Relaxed surfaces of GdTlTi2O6 (Pmn21)

Miller indices refer to the conventional cell with roughly a = 7.8 Å, b = 5.6 Å, c = 5.5 Å. A slab's termination, or an adsorbate's site, needn't be the most stable one. Unless it was free, the lattice is the bulk crystal's, which may come from another functional.

A (210) slab (8 Gd, 48 O, 16 Ti and 8 Tl atoms, net moment 56 μB), relaxed in r2SCAN with the first 36 atoms held:
80
Lattice="5.5419 0 0 0 13.6096 0 0 0 28.3647" pbc="T T F"
Ti 2.837 2.324 11.826
O 0.485 5.607 11.751
Ti 2.837 9.121 11.837
Tl 2.779 12.456 11.782
O 5.319 12.569 11.861
Gd 2.839 5.924 11.972
O 1.097 10.232 12.166
O 3.868 3.788 12.418
O 1.097 3.017 12.754
O 3.868 10.183 13.006
Gd 0.069 0.88 13.2
Ti 0.066 4.481 13.346
O 2.548 7.845 13.311
Ti 0.066 11.293 13.335
O 3.256 1.198 13.421
Tl 0.008 7.958 13.39
O 1.328 12.547 14.008
O 4.099 5.838 14.075
O 1.328 5.545 14.29
O 4.099 12.447 14.357
O 0.485 10.186 14.944
Ti 2.837 0.091 15.03
Tl 2.779 3.425 14.974
Ti 2.837 6.903 15.019
O 5.319 3.539 15.053
Gd 2.839 10.503 15.165
O 1.097 1.201 15.358
O 3.868 8.367 15.61
O 1.097 7.596 15.947
O 3.868 1.152 16.199
Gd 0.069 5.459 16.392
Ti 0.066 2.263 16.528
Ti 0.066 9.06 16.539
O 2.548 12.424 16.504
O 3.256 5.777 16.614
Tl 0.008 12.537 16.583
O 2.744 10.65 7.476
Tl 2.976 8.217 7.587
O 2.989 3.43 7.715
O 0.628 0.848 8.572
O 5.311 8.162 8.766
Gd 2.688 1.52 8.871
Ti 2.715 4.71 8.898
O 1.188 5.718 8.914
Ti 2.678 11.543 8.91
O 3.781 13.076 8.999
O 0.874 11.865 9.438
O 3.953 5.775 9.772
Tl 5.446 3.478 9.972
Ti 0.112 6.854 9.955
Ti 5.536 13.563 9.959
Gd 5.533 9.844 10.202
O 3.269 10.271 10.166
O 2.442 3.468 10.251
O 4.126 1.354 10.836
O 1.443 7.996 10.766
O 1.373 1.017 11.031
O 4.162 8.009 11.199
O 1.391 3.374 17.166
O 4.144 10.367 17.334
O 1.355 10.03 17.528
O 4.214 3.388 17.599
O 5.213 7.915 18.114
O 0.498 1.112 18.198
Gd 2.762 1.54 18.162
Ti 2.883 4.53 18.41
Tl 2.675 7.905 18.393
Ti 2.765 11.431 18.405
O 1.182 5.609 18.593
O 3.645 13.129 18.926
O 1.011 11.917 19.366
O 3.959 5.666 19.451
Ti 5.486 6.673 19.467
Gd 5.459 9.864 19.494
Ti 5.449 13.451 19.455
O 2.54 3.222 19.598
O 3.399 10.536 19.792
O 0.218 7.953 20.65
Tl 0.205 3.167 20.778
O 5.515 0.733 20.889

A (211) slab (8 Gd, 48 O, 16 Ti and 8 Tl atoms, net moment 56 μB), relaxed in r2SCAN with the first 32 atoms held:
80
Lattice="7.8659 0 0 -0.0567 11.0659 0 0 0 26.7134" pbc="T T F"
O 0.995 10.342 11.379
O 1.058 4.684 11.766
Gd 4.618 7.698 11.762
Tl 0.992 2.029 11.897
Ti 6.775 4.815 11.888
O 4.956 5.313 11.889
Tl 0.949 7.573 11.886
Ti 2.814 10.338 11.878
Ti 2.95 4.729 11.954
Ti 6.855 10.271 11.963
O 4.963 10.458 12.01
Gd 5.104 1.843 12.082
O 3.317 3.191 12.981
O 6.971 0.817 13.097
O 2.927 8.878 13.091
O 7.123 6.223 13.223
O 6.888 3.587 13.335
O 2.583 0.428 13.481
O 2.647 5.897 13.545
O 7.221 9.228 13.491
O 4.956 7.546 14.146
O 5.02 1.888 14.532
Gd 0.713 4.903 14.529
Ti 6.775 7.543 14.645
Ti 6.911 1.933 14.72
Ti 2.87 2.019 14.654
O 1.052 2.518 14.656
Tl 4.91 4.778 14.653
Ti 2.95 7.476 14.73
Tl 4.897 10.3 14.663
O 1.058 7.663 14.777
Gd 1.142 10.113 14.848
Tl 5.139 10.744 7.111
O 7.187 0.68 7.818
O 1.961 6.615 8.165
O 2.149 0.999 8.344
O 7.706 8.659 8.279
O 4.889 1.979 8.488
O 7.738 3.337 8.478
Tl 5.158 4.685 8.553
O 4.914 7.519 8.654
Ti 6.699 1.967 9.042
Gd 0.643 10.565 9.078
Ti 3.113 7.493 9.162
Ti 3.249 1.909 9.338
Gd 1.134 4.88 9.326
Ti 6.653 7.674 9.263
O 2.943 3.641 10.032
O 7.122 6.004 9.968
O 3.04 9.047 10.211
O 6.921 0.582 10.362
O 3.091 6.339 10.565
O 6.256 3.276 10.724
O 3.417 0.901 10.817
O 6.434 8.65 10.784
O 7.387 0.451 15.749
O 3.01 9.152 15.749
O 3.169 3.526 15.805
O 6.867 6.173 15.817
O 6.676 3.236 16.033
O 2.904 0.865 16.108
O 3.213 6.531 16.233
O 6.475 8.779 16.161
O 1.021 4.724 17.005
Ti 2.89 4.623 17.23
Gd 4.91 2.304 17.311
Ti 2.997 10.073 17.333
O 4.912 4.988 17.416
O 1.107 10.079 17.35
Ti 6.807 10.158 17.378
O 5.203 0.031 17.518
Ti 6.898 4.673 17.602
Gd 5.304 7.318 17.631
Tl 0.973 1.927 18.258
O 3.605 8.79 18.32
O 3.122 3.304 18.402
O 6.618 3.212 18.584
O 6.923 6.175 18.62
O 6.629 9.073 18.722
Tl 0.801 7.738 19.304

A (010) slab (4 Gd, 24 O, 8 Ti and 4 Tl atoms, net moment 28 μB), relaxed in r2SCAN with the first 16 atoms held:
40
Lattice="5.5419 0 0 0 7.7837 0 0 0 26.9846" pbc="T T F"
Gd 0.069 0 11.774
O 2.548 3.892 11.97
Tl 0.008 3.892 12.108
O 3.256 0 12.161
Ti 2.837 1.953 12.173
Ti 2.837 5.831 12.173
O 1.097 1.587 13.272
O 1.097 6.196 13.272
O 3.868 2.305 13.713
O 3.868 5.479 13.713
Ti 0.066 1.939 14.812
O 0.485 3.892 14.823
Ti 0.066 5.844 14.812
Tl 2.779 0 14.877
O 5.319 0 15.015
Gd 2.839 3.892 15.21
Tl 2.967 0 7.989
O 1.807 2.321 8.316
O 1.807 5.463 8.316
O 5.221 3.892 9.049
O 0.031 0 9.066
Ti 0.385 1.955 9.252
Ti 0.385 5.828 9.252
Gd 3.075 3.892 9.639
O 4.013 1.997 10.679
O 4.013 5.787 10.679
O 1.275 1.727 10.785
O 1.275 6.056 10.785
O 4.046 2.165 16.2
O 4.046 5.619 16.2
O 1.242 1.895 16.306
O 1.242 5.889 16.306
Gd 0.304 0 17.345
Ti 3.156 1.936 17.733
Ti 3.156 5.847 17.733
O 2.45 0 17.936
O 2.802 3.892 17.918
O 4.578 1.571 18.669
O 4.578 6.213 18.669
Tl 0.196 3.892 18.995
